Relaxed structures: Pm-3m BaZrO3(100) on Pm-3m SrZrO3(100)

1 cell of BaZrO3(100) on 1 of SrZrO3(100), with [001] along [010]; the film is strained by −1.3% and −1.3% in the plane and +0.9% along its normal. The learned potential PET-MAD placed the film on the substrate, for up to three pairs of terminations. DFT then relaxed up to 6 Å on each side of the interface, with the rest of the substrate held and the rest of the film rigid, and the same atoms of each slab alone.

The interface (5 Ba, 30 O, 5 Sr and 10 Zr atoms), relaxed in r2SCAN+rVV10:
50
Lattice="4.1398 0 0 0 4.1398 0 0 0 53.76" pbc="T T F"
O 0.002 2.064 7.123
Zr 2.068 2.065 7.109
O 2.075 4.136 7.122
Sr 4.132 4.134 8.943
O 2.075 2.068 9.063
O 0.004 2.07 11.149
Zr 2.071 2.069 11.155
O 2.084 4.139 11.152
Sr 0 0 13.2
O 2.07 2.07 13.2
O 2.07 0 15.271
O 0 2.07 15.271
Zr 2.07 2.07 15.271
Sr 0 0 17.34
O 2.07 2.07 17.34
O 2.07 0 19.41
O 0 2.07 19.41
Zr 2.07 2.07 19.41
Sr 4.092 0.053 21.473
O 2.107 2.031 21.476
O 0.015 2.017 23.544
Zr 2.067 2.074 23.543
O 2.118 4.124 23.541
Sr 4.09 0.055 25.605
O 2.11 2.03 25.609
O 0.011 2.051 27.638
O 2.094 4.133 27.638
Zr 2.071 2.073 27.667
Ba 0.005 0.001 29.778
O 2.081 2.062 29.785
O 0.01 2.065 31.892
Zr 2.078 2.066 31.893
O 2.083 4.136 31.894
O 2.079 2.066 34.004
Ba 0.008 4.136 34.004
O 0.008 2.066 36.12
Zr 2.079 2.066 36.12
O 2.079 4.136 36.12
O 2.079 2.066 38.235
Ba 0.008 4.136 38.235
O 0.008 2.066 40.35
Zr 2.079 2.066 40.35
O 2.079 4.136 40.35
Ba 0.008 4.135 42.434
O 2.079 2.066 42.453
O 0.006 2.058 44.591
Zr 2.078 2.065 44.613
O 2.073 4.133 44.591
Ba 0.014 4.138 46.542
O 2.071 2.061 46.67

The strained slab of Pm-3m BaZrO3(100) alone (5 Ba, 15 O and 5 Zr atoms), relaxed in r2SCAN+rVV10:
25
Lattice="4.1398 0 0 0 4.1398 0 0 0 32" pbc="T T F"
O 0.009 2.064 6.538
O 2.081 4.136 6.54
Zr 2.076 2.067 6.574
Ba 0.007 4.138 8.509
O 2.079 2.067 8.574
O 0.008 2.066 10.696
Zr 2.076 2.068 10.704
O 2.079 4.138 10.697
O 2.077 2.069 12.796
Ba 0.007 4.139 12.796
O 0.007 2.069 14.912
Zr 2.077 2.069 14.912
O 2.077 4.139 14.912
O 2.077 2.069 17.027
Ba 0.007 4.139 17.027
O 0.007 2.069 19.143
Zr 2.077 2.069 19.143
O 2.077 4.139 19.143
O 2.078 2.069 21.245
Ba 0.007 4.138 21.227
O 0.005 2.061 23.383
Zr 2.076 2.068 23.406
O 2.072 4.136 23.383
Ba 0.013 0.001 25.335
O 2.07 2.064 25.462

The interface (5 Ba, 30 O, 5 Sr and 10 Zr atoms), relaxed in r2SCAN+rVV10:
50
Lattice="4.1398 0 0 0 4.1398 0 0 0 53.76" pbc="T T F"
O 2.052 2.053 7.055
Sr 0.012 0.011 7.365
Zr 2.069 2.069 9.08
O 4.137 2.063 9.137
O 2.067 4.137 9.136
O 2.069 2.069 11.212
Sr 0 4.137 11.272
O 2.07 0 13.267
O 0 2.07 13.267
Zr 2.07 2.07 13.267
Sr 0 0 15.337
O 2.07 2.07 15.337
O 2.07 0 17.407
O 0 2.07 17.407
Zr 2.07 2.07 17.407
Sr 0 0 19.477
O 2.07 2.07 19.477
O 0.006 2.067 21.542
Zr 2.071 2.069 21.543
O 2.09 4.139 21.544
Sr 4.112 0.002 23.604
O 2.088 2.07 23.611
O 2.081 0.001 25.641
O 0.005 2.07 25.641
Zr 2.07 2.071 25.67
Ba 0.002 0.002 27.778
O 2.076 2.07 27.788
O 2.074 0.002 29.896
O 0.004 2.071 29.896
Zr 2.074 2.071 29.897
Ba 0.005 0.001 32.006
O 2.075 2.072 32.009
O 2.075 0.002 34.118
O 0.005 2.072 34.118
Zr 2.075 2.072 34.118
Ba 0.005 0.002 36.234
O 2.075 2.072 36.234
O 2.075 0.002 38.349
O 0.005 2.072 38.349
Zr 2.075 2.072 38.349
Ba 0.005 0.002 40.465
O 2.075 2.072 40.465
O 2.079 0.002 42.563
O 0.006 2.071 42.565
Zr 2.073 2.071 42.557
O 2.077 2.07 44.688
Ba 0.003 0.001 44.753
O 0.007 2.067 46.724
Zr 2.072 2.07 46.688
O 2.08 4.139 46.721

The strained slab of Pm-3m BaZrO3(100) alone (5 Ba, 15 O and 5 Zr atoms), relaxed in r2SCAN+rVV10:
25
Lattice="4.1398 0 0 0 4.1398 0 0 0 32" pbc="T T F"
O 2.074 2.07 6.536
Ba 0.007 0.008 6.662
O 2.076 0.003 8.622
O 0.005 2.071 8.622
Zr 2.075 2.075 8.594
Ba 0.005 0.005 10.775
O 2.075 2.073 10.751
O 2.075 0.005 12.858
O 0.005 2.075 12.858
Zr 2.075 2.075 12.858
Ba 0.005 0.005 14.973
O 2.075 2.075 14.973
O 2.075 0.005 17.089
O 0.005 2.075 17.089
Zr 2.075 2.075 17.089
Ba 0.005 0.005 19.204
O 2.075 2.075 19.204
O 2.08 0.004 21.302
O 0.006 2.074 21.305
Zr 2.073 2.074 21.296
O 2.078 2.073 23.427
Ba 0.003 0.003 23.492
Zr 2.073 2.073 25.427
O 2.08 0.002 25.46
O 0.008 2.07 25.463

The interface (5 Ba, 30 O, 5 Sr and 10 Zr atoms), relaxed in r2SCAN+rVV10:
50
Lattice="4.1398 0 0 0 4.1398 0 0 0 53.76" pbc="T T F"
O 2.052 2.053 6.852
Sr 0.012 0.011 7.163
Zr 2.069 2.069 8.877
O 4.137 2.063 8.934
O 2.067 4.137 8.934
O 2.069 2.069 11.009
Sr 0 4.137 11.07
O 2.07 0 13.065
O 0 2.07 13.065
Zr 2.07 2.07 13.065
Sr 0 0 15.135
O 2.07 2.07 15.135
O 2.07 0 17.205
O 0 2.07 17.205
Zr 2.07 2.07 17.205
Sr 0 0 19.275
O 2.07 2.07 19.275
O 2.131 0 21.294
Zr 2.051 2.069 21.334
O 0.014 2.069 21.359
O 2.221 2.078 23.409
Sr 3.913 4.133 23.405
O 1.88 0.008 25.103
Zr 1.952 2.06 25.438
O 4.023 2.094 25.765
O 1.96 2.118 27.642
Zr 4.027 2.148 27.953
O 4.026 0.062 28.212
Ba 1.957 0.073 30.037
O 4.031 2.133 30.04
O 1.959 2.137 32.123
O 4.03 0.067 32.192
Zr 4.029 2.138 32.156
Ba 1.958 0.068 34.264
O 4.028 2.138 34.264
O 4.028 0.068 36.38
O 1.958 2.138 36.38
Zr 4.028 2.138 36.38
Ba 1.958 0.068 38.496
O 4.028 2.138 38.496
O 4.028 0.068 40.611
O 1.958 2.138 40.611
Zr 4.028 2.138 40.611
Ba 1.958 0.067 42.695
O 4.029 2.137 42.714
O 4.023 0.065 44.852
O 1.956 2.13 44.852
Zr 4.027 2.136 44.874
Ba 1.964 0.069 46.803
O 4.021 2.133 46.93
